Relaxed structures from a DFT study of AlHBr adsorbed on Mo(110)

They can include metastable forms and reference structures, such as a clean host or a free molecule. Learned potentials proposed many of the starting structures, and made any amorphous part.

A slab (AlBrHMo64), relaxed in rev-vdW-DF2 with the first 32 atoms held:
67
Lattice="10.9074 0 0 -3.6358 10.2836 0 0 0 25" pbc="T T F"
Mo 0 0 6
Mo 2.727 0 6
Mo 5.454 0 6
Mo 8.181 0 6
Mo -0.909 2.571 6
Mo 1.818 2.571 6
Mo 4.545 2.571 6
Mo 7.272 2.571 6
Mo -1.818 5.142 6
Mo 0.909 5.142 6
Mo 3.636 5.142 6
Mo 6.363 5.142 6
Mo -2.727 7.713 6
Mo 0 7.713 6
Mo 2.727 7.713 6
Mo 5.454 7.713 6
Mo 0.909 1.285 8.226
Mo 3.636 1.285 8.226
Mo 6.363 1.285 8.226
Mo 9.089 1.285 8.226
Mo 0 3.856 8.226
Mo 2.727 3.856 8.226
Mo 5.454 3.856 8.226
Mo 8.181 3.856 8.226
Mo -0.909 6.427 8.226
Mo 1.818 6.427 8.226
Mo 4.545 6.427 8.226
Mo 7.272 6.427 8.226
Mo -1.818 8.998 8.226
Mo 0.909 8.998 8.226
Mo 3.636 8.998 8.226
Mo 6.363 8.998 8.226
Mo 3.653 5.161 10.435
Mo 7.264 10.265 10.441
Mo 2.731 0 10.466
Mo 5.441 0.011 10.474
Mo 8.175 0.008 10.473
Mo 1.814 2.575 10.455
Mo 4.55 2.57 10.462
Mo 7.268 2.576 10.457
Mo 9.996 2.568 10.473
Mo -1.807 5.133 10.474
Mo 0.912 5.142 10.462
Mo 6.37 5.14 10.462
Mo -2.721 7.705 10.46
Mo 0.001 7.71 10.459
Mo 2.723 7.716 10.468
Mo 5.459 7.708 10.461
Mo 0.89 1.195 12.601
Mo 6.339 1.287 12.61
Mo 9.036 1.304 12.608
Mo 5.477 3.843 12.609
Mo 2.769 3.907 12.556
Mo 8.159 3.851 12.605
Mo -0.905 6.435 12.605
Mo 1.816 6.439 12.609
Mo 4.55 6.432 12.588
Mo 7.266 6.441 12.612
Mo -1.77 8.951 12.604
Mo 0.913 8.998 12.613
Mo 3.639 9 12.603
Mo 6.388 8.979 12.607
Mo 3.619 1.283 12.684
Mo -0.013 3.865 12.694
H 10.351 0.399 13.713
Al 1.767 2.659 14.584
Br -0.193 3.859 15.464

A slab (AlBrHMo64), relaxed in rev-vdW-DF2 with the first 32 atoms held:
67
Lattice="10.9074 0 0 -3.6358 10.2836 0 0 0 25" pbc="T T F"
Mo 0 0 6
Mo 2.727 0 6
Mo 5.454 0 6
Mo 8.181 0 6
Mo -0.909 2.571 6
Mo 1.818 2.571 6
Mo 4.545 2.571 6
Mo 7.272 2.571 6
Mo -1.818 5.142 6
Mo 0.909 5.142 6
Mo 3.636 5.142 6
Mo 6.363 5.142 6
Mo -2.727 7.713 6
Mo 0 7.713 6
Mo 2.727 7.713 6
Mo 5.454 7.713 6
Mo 0.909 1.285 8.226
Mo 3.636 1.285 8.226
Mo 6.363 1.285 8.226
Mo 9.089 1.285 8.226
Mo 0 3.856 8.226
Mo 2.727 3.856 8.226
Mo 5.454 3.856 8.226
Mo 8.181 3.856 8.226
Mo -0.909 6.427 8.226
Mo 1.818 6.427 8.226
Mo 4.545 6.427 8.226
Mo 7.272 6.427 8.226
Mo -1.818 8.998 8.226
Mo 0.909 8.998 8.226
Mo 3.636 8.998 8.226
Mo 6.363 8.998 8.226
Mo 5.463 0.01 10.448
Mo 9.077 5.126 10.436
Mo 2.724 0.005 10.464
Mo -0.908 2.567 10.463
Mo 1.816 2.574 10.457
Mo 4.54 2.581 10.461
Mo 7.269 2.568 10.461
Mo 0.913 5.132 10.458
Mo 3.629 5.146 10.468
Mo 6.359 5.144 10.465
Mo 0.006 7.716 10.458
Mo 2.734 7.712 10.464
Mo 5.456 7.713 10.46
Mo 8.175 7.715 10.466
Mo -3.631 10.28 10.473
Mo 4.55 10.282 10.464
Mo 0.888 1.3 12.601
Mo 3.606 1.317 12.608
Mo 6.375 1.27 12.592
Mo 9.073 1.296 12.61
Mo 5.455 3.842 12.601
Mo 0.017 3.852 12.615
Mo 2.719 3.863 12.614
Mo 8.18 3.863 12.59
Mo -0.939 6.384 12.566
Mo 4.55 6.427 12.607
Mo 7.261 6.449 12.615
Mo 0.943 9.022 12.617
Mo 3.652 8.983 12.61
Mo 6.374 9.003 12.607
Mo 1.826 6.425 12.653
Mo -1.814 8.994 12.675
H -0.311 9.927 13.739
Al 0.101 7.514 14.657
Br 0.032 7.769 16.909

A slab (AlBrHMo64), relaxed in rev-vdW-DF2 with the first 32 atoms held:
67
Lattice="10.9074 0 0 -3.6358 10.2836 0 0 0 25" pbc="T T F"
Mo 0 0 6
Mo 2.727 0 6
Mo 5.454 0 6
Mo 8.181 0 6
Mo -0.909 2.571 6
Mo 1.818 2.571 6
Mo 4.545 2.571 6
Mo 7.272 2.571 6
Mo -1.818 5.142 6
Mo 0.909 5.142 6
Mo 3.636 5.142 6
Mo 6.363 5.142 6
Mo -2.727 7.713 6
Mo 0 7.713 6
Mo 2.727 7.713 6
Mo 5.454 7.713 6
Mo 0.909 1.285 8.226
Mo 3.636 1.285 8.226
Mo 6.363 1.285 8.226
Mo 9.089 1.285 8.226
Mo 0 3.856 8.226
Mo 2.727 3.856 8.226
Mo 5.454 3.856 8.226
Mo 8.181 3.856 8.226
Mo -0.909 6.427 8.226
Mo 1.818 6.427 8.226
Mo 4.545 6.427 8.226
Mo 7.272 6.427 8.226
Mo -1.818 8.998 8.226
Mo 0.909 8.998 8.226
Mo 3.636 8.998 8.226
Mo 6.363 8.998 8.226
Mo 4.554 2.584 10.449
Mo 3.64 5.159 10.446
Mo -0.918 10.27 10.449
Mo 7.256 10.274 10.446
Mo 5.446 0.005 10.477
Mo 8.177 0.002 10.46
Mo -0.909 2.572 10.461
Mo 1.825 2.567 10.456
Mo 7.275 2.567 10.466
Mo -1.813 5.139 10.476
Mo 0.908 5.142 10.461
Mo 6.364 5.14 10.471
Mo -2.725 7.712 10.471
Mo 0.005 7.711 10.466
Mo 2.724 7.715 10.46
Mo 5.453 7.713 10.461
Mo 0.872 1.278 12.58
Mo 6.393 1.28 12.613
Mo 9.081 1.294 12.615
Mo 0.026 3.838 12.646
Mo 5.464 3.845 12.601
Mo 2.722 3.894 12.581
Mo 8.194 3.859 12.603
Mo -0.908 6.414 12.603
Mo 1.808 6.433 12.615
Mo 4.54 6.418 12.593
Mo 7.263 6.434 12.614
Mo -1.804 8.992 12.602
Mo 0.924 8.972 12.613
Mo 3.648 8.99 12.601
Mo 6.37 9.006 12.593
Mo 3.671 1.261 12.685
H 3.874 1.118 14.484
Al 2.343 2.197 14.705
Br 2.041 2.411 16.939

A slab (AlBrHMo64), relaxed in rev-vdW-DF2 with the first 32 atoms held:
67
Lattice="10.9074 0 0 -3.6358 10.2836 0 0 0 25" pbc="T T F"
Mo 0 0 6
Mo 2.727 0 6
Mo 5.454 0 6
Mo 8.181 0 6
Mo -0.909 2.571 6
Mo 1.818 2.571 6
Mo 4.545 2.571 6
Mo 7.272 2.571 6
Mo -1.818 5.142 6
Mo 0.909 5.142 6
Mo 3.636 5.142 6
Mo 6.363 5.142 6
Mo -2.727 7.713 6
Mo 0 7.713 6
Mo 2.727 7.713 6
Mo 5.454 7.713 6
Mo 0.909 1.285 8.226
Mo 3.636 1.285 8.226
Mo 6.363 1.285 8.226
Mo 9.089 1.285 8.226
Mo 0 3.856 8.226
Mo 2.727 3.856 8.226
Mo 5.454 3.856 8.226
Mo 8.181 3.856 8.226
Mo -0.909 6.427 8.226
Mo 1.818 6.427 8.226
Mo 4.545 6.427 8.226
Mo 7.272 6.427 8.226
Mo -1.818 8.998 8.226
Mo 0.909 8.998 8.226
Mo 3.636 8.998 8.226
Mo 6.363 8.998 8.226
Mo 1.831 2.581 10.444
Mo 0.922 5.159 10.435
Mo 5.453 7.693 10.444
Mo 0 0.005 10.479
Mo 2.719 0.004 10.473
Mo 5.452 -0.001 10.459
Mo 4.541 2.573 10.459
Mo 7.269 2.566 10.457
Mo 9.998 2.554 10.473
Mo 3.64 5.141 10.465
Mo 6.366 5.14 10.46
Mo -1.817 5.154 10.451
Mo -0.006 7.719 10.462
Mo 2.729 7.721 10.465
Mo 8.176 7.713 10.463
Mo 4.552 10.273 10.47
Mo 3.618 1.281 12.603
Mo 6.35 1.286 12.604
Mo 2.736 3.844 12.621
Mo 0.058 3.889 12.562
Mo 5.446 3.85 12.607
Mo 8.139 3.859 12.628
Mo -0.933 6.415 12.623
Mo 1.817 6.417 12.587
Mo 4.538 6.433 12.598
Mo 7.269 6.424 12.609
Mo -1.757 8.948 12.612
Mo 0.911 8.995 12.613
Mo 3.626 8.995 12.59
Mo 6.387 8.965 12.614
Mo 0.934 1.286 12.671
Mo 9.017 1.315 12.666
Al 9.706 3.2 14.742
Br 10.371 0.241 14.752
H 9.807 3.083 16.328

A slab (AlBrHMo64), relaxed in rev-vdW-DF2 with the first 32 atoms held:
67
Lattice="10.9074 0 0 -3.6358 10.2836 0 0 0 25" pbc="T T F"
Mo 0 0 6
Mo 2.727 0 6
Mo 5.454 0 6
Mo 8.181 0 6
Mo -0.909 2.571 6
Mo 1.818 2.571 6
Mo 4.545 2.571 6
Mo 7.272 2.571 6
Mo -1.818 5.142 6
Mo 0.909 5.142 6
Mo 3.636 5.142 6
Mo 6.363 5.142 6
Mo -2.727 7.713 6
Mo 0 7.713 6
Mo 2.727 7.713 6
Mo 5.454 7.713 6
Mo 0.909 1.285 8.226
Mo 3.636 1.285 8.226
Mo 6.363 1.285 8.226
Mo 9.089 1.285 8.226
Mo 0 3.856 8.226
Mo 2.727 3.856 8.226
Mo 5.454 3.856 8.226
Mo 8.181 3.856 8.226
Mo -0.909 6.427 8.226
Mo 1.818 6.427 8.226
Mo 4.545 6.427 8.226
Mo 7.272 6.427 8.226
Mo -1.818 8.998 8.226
Mo 0.909 8.998 8.226
Mo 3.636 8.998 8.226
Mo 6.363 8.998 8.226
Mo 1.806 2.557 10.441
Mo 5.465 7.724 10.44
Mo 0.001 0 10.46
Mo 5.457 0.001 10.464
Mo 8.184 0 10.46
Mo 4.545 2.565 10.466
Mo 7.265 2.574 10.476
Mo 9.994 2.572 10.463
Mo 0.899 5.146 10.459
Mo 3.634 5.144 10.454
Mo 6.368 5.143 10.462
Mo 9.086 5.142 10.461
Mo -2.721 7.71 10.466
Mo 0.006 7.711 10.472
Mo 2.725 7.721 10.458
Mo -0.912 10.28 10.463
Mo 0.921 1.295 12.599
Mo 3.632 1.302 12.626
Mo 6.395 1.27 12.612
Mo 9.101 1.278 12.605
Mo 2.677 3.843 12.585
Mo 8.185 3.849 12.602
Mo -0.022 3.88 12.611
Mo -0.907 6.428 12.607
Mo 7.279 6.403 12.614
Mo 4.567 6.458 12.585
Mo -1.828 9.018 12.604
Mo 0.927 8.985 12.601
Mo 3.614 9.009 12.615
Mo 6.366 8.987 12.59
Mo 5.407 3.885 12.687
Mo 1.829 6.423 12.66
H 5.125 2.161 13.731
Al 3.605 5.179 14.661
Br 3.596 5.132 16.93

A slab (AlBrHMo64), relaxed in rev-vdW-DF2 with the first 32 atoms held:
67
Lattice="10.9074 0 0 -3.6358 10.2836 0 0 0 25" pbc="T T F"
Mo 0 0 6
Mo 2.727 0 6
Mo 5.454 0 6
Mo 8.181 0 6
Mo -0.909 2.571 6
Mo 1.818 2.571 6
Mo 4.545 2.571 6
Mo 7.272 2.571 6
Mo -1.818 5.142 6
Mo 0.909 5.142 6
Mo 3.636 5.142 6
Mo 6.363 5.142 6
Mo -2.727 7.713 6
Mo 0 7.713 6
Mo 2.727 7.713 6
Mo 5.454 7.713 6
Mo 0.909 1.285 8.226
Mo 3.636 1.285 8.226
Mo 6.363 1.285 8.226
Mo 9.089 1.285 8.226
Mo 0 3.856 8.226
Mo 2.727 3.856 8.226
Mo 5.454 3.856 8.226
Mo 8.181 3.856 8.226
Mo -0.909 6.427 8.226
Mo 1.818 6.427 8.226
Mo 4.545 6.427 8.226
Mo 7.272 6.427 8.226
Mo -1.818 8.998 8.226
Mo 0.909 8.998 8.226
Mo 3.636 8.998 8.226
Mo 6.363 8.998 8.226
Mo 3.645 5.158 10.438
Mo 7.252 10.275 10.441
Mo 8.17 0.007 10.465
Mo -0.912 2.578 10.463
Mo 1.827 2.567 10.45
Mo 4.559 2.579 10.474
Mo 7.268 2.571 10.482
Mo -1.792 5.14 10.46
Mo 0.908 5.141 10.46
Mo 6.375 5.136 10.484
Mo -2.722 7.709 10.476
Mo 0.001 7.711 10.463
Mo 2.721 7.719 10.461
Mo 5.452 7.712 10.46
Mo -0.92 10.268 10.453
Mo 1.804 10.278 10.457
Mo 9.122 1.249 12.613
Mo 0.868 1.252 12.568
Mo 6.413 1.258 12.649
Mo 8.248 3.832 12.635
Mo 2.75 3.927 12.569
Mo 5.391 3.919 12.644
Mo -0.897 6.41 12.605
Mo 4.562 6.43 12.601
Mo 1.806 6.462 12.601
Mo 7.261 6.455 12.601
Mo -1.798 8.973 12.603
Mo 0.917 8.979 12.625
Mo 3.635 9.013 12.604
Mo 6.365 8.994 12.597
Mo 3.666 1.221 12.676
Mo 0.001 3.842 12.672
H 3.661 1.259 14.52
Al 2.161 2.354 14.554
Br 6.726 2.974 14.716
